Relaxed structures: Fe(110) on Mo2C(111) (ζ-Fe2N structure)

The metal film is strained to fit the substrate, and the learned potential PET-MAD placed it. DFT then relaxed the substrate's upper half and the film's two nearest planes, with the rest of the film rigid.

The substrate's slab alone (24 C and 48 Mo atoms), relaxed in r2SCAN+rVV10:
72
Lattice="-3.1715 6.9775 0 -10.868 -6.9775 0 0 0 26.2785" pbc="T T F"
Mo -11.291 0.836 5.5
Mo -4.271 0.836 5.5
C -8.293 -1.649 6.086
Mo -8.486 0.463 6.064
Mo -1.466 0.463 6.064
C -9.851 2.102 6.063
C -2.832 2.102 6.063
C -4.445 5.329 6.086
Mo -13.281 -1.49 6.278
Mo -6.261 -1.49 6.278
Mo -10.319 -1.716 6.608
Mo -3.3 -1.716 6.608
C -10.26 -3.76 6.891
Mo -8.18 -3.595 6.91
C -6.412 3.217 6.891
Mo -4.332 3.382 6.91
C -11.796 -0.235 7.039
C -4.777 -0.235 7.039
Mo -8.456 3.144 7.264
Mo -1.437 3.144 7.264
Mo -10.14 -5.774 7.472
Mo -6.292 1.204 7.472
Mo -10.313 0.91 8.03
Mo -3.293 0.91 8.03
Mo -8.18 -0.946 8.271
Mo -4.332 6.031 8.271
Mo -12.301 -1.238 8.809
Mo -5.282 -1.238 8.809
Mo -10.09 -3.168 9.06
Mo -6.242 3.809 9.06
C -10.583 -6.785 9.286
C -12.168 -3.296 9.286
C -5.149 -3.296 9.286
C -6.734 0.193 9.286
Mo -7.227 -3.429 9.51
Mo -3.379 3.549 9.51
Mo -8.133 1.665 9.878
Mo -1.113 1.666 9.876
C -8.677 -2.023 10.088
C -10.226 1.529 10.081
C -3.206 1.53 10.083
C -4.831 4.955 10.088
Mo -9.148 -5.608 10.318
Mo -5.299 1.371 10.318
Mo -10.095 -0.538 10.541
Mo -3.079 -0.537 10.543
Mo -7.221 -0.848 11.073
Mo -3.373 6.13 11.073
Mo -12.101 -2.688 11.32
Mo -5.085 -2.685 11.32
Mo -9.107 -2.999 11.904
Mo -5.256 3.979 11.905
Mo -10.106 2.048 12.104
Mo -3.081 2.048 12.104
C -10.623 -1.544 12.298
C -3.604 -1.546 12.3
Mo -11.066 -5.167 12.458
C -8.982 -5.007 12.48
Mo -7.217 1.81 12.453
C -5.129 1.971 12.481
Mo -12.101 -0.074 12.751
Mo -5.079 -0.073 12.751
Mo -9.143 -0.296 13.082
Mo -2.122 -0.298 13.082
Mo -6.912 -2.246 13.29
C -7.111 -0.139 13.262
C -8.705 3.112 13.29
C -1.683 3.123 13.297
Mo -3.07 4.73 13.287
C -3.263 6.839 13.27
Mo -11.105 -2.6 13.856
Mo -4.092 -2.603 13.854
